K3RbTl4S4 (P3m1)

This crystal was derived from RbTlS (P3m1; itself a constructed crystal) by replacing 75% of the Rb by K in an ordered pattern.

How was it computed?
r2SCAN: meta-GGA DFT (our DFT code), gave the structure
HSE06: hybrid DFT (VASP), at the r2SCAN geometry
PBEsol: plane-wave DFT (our DFT code), relaxed for itself

Computing times, on virtual CPUs of a shared AMD EPYC server
Method | k-points | One run
r2SCAN (our DFT code) | 4×4×4 | 64 s on 1 CPU
PBEsol (our DFT code) | 4×4×4 | 35 s on 1 CPU
HSE06 (VASP) | 3×2×2 | not given
One run is the wall time to compute the 12-atom cell from scratch, at fixed geometry with those k-points, plus any analysis of its bands, orbitals and charges, which differs between methods.

Spin-orbit coupling is left out of the properties listed below, though the crystal holds Tl. The formation energy's elemental references include the S8 molecule.

What does the calculation predict?
Band gap (eV): r2SCAN gives 1.91, HSE06 gives 2.22, PBEsol gives 1.53
Formation energy (eV/atom): r2SCAN gives −0.872, PBEsol gives −0.710
Volume per atom (Å³): r2SCAN gives 32.65, PBEsol gives 31.55
Mean static permittivity: r2SCAN gives 9.6, PBEsol gives 10.0
Bulk modulus (GPa): PBEsol gives 18
Harmonic-mean electron mass (m_e): r2SCAN gives 0.306, PBEsol gives 0.285

In r2SCAN the gap is indirect; the valence edge is mainly S p. BEEF-vdW in the program VASP disagrees on the volume per atom, giving 35.38 Å³.

What is known of its stability?
At 0 K, r2SCAN finds no imaginary vibration at the zone centre.

Where are the atoms?
{"space_group": "P3m1 (No. 156)", "abc_angstrom": [8.553, 8.553, 6.183], "angles": [90, 90, 120], "sites": [["S", "1b", 0.3333, 0.6667, 0.2768], ["S", "3d", 0.3305, 0.1653, 0.3042], ["K", "3d", 0.1638, 0.3276, 0.9993], ["Rb", "1c", 0.6667, 0.3333, 0.9822], ["Tl", "3d", 0.0102, 0.5051, 0.5289], ["Tl", "1a", 0, 0, 0.5401]]}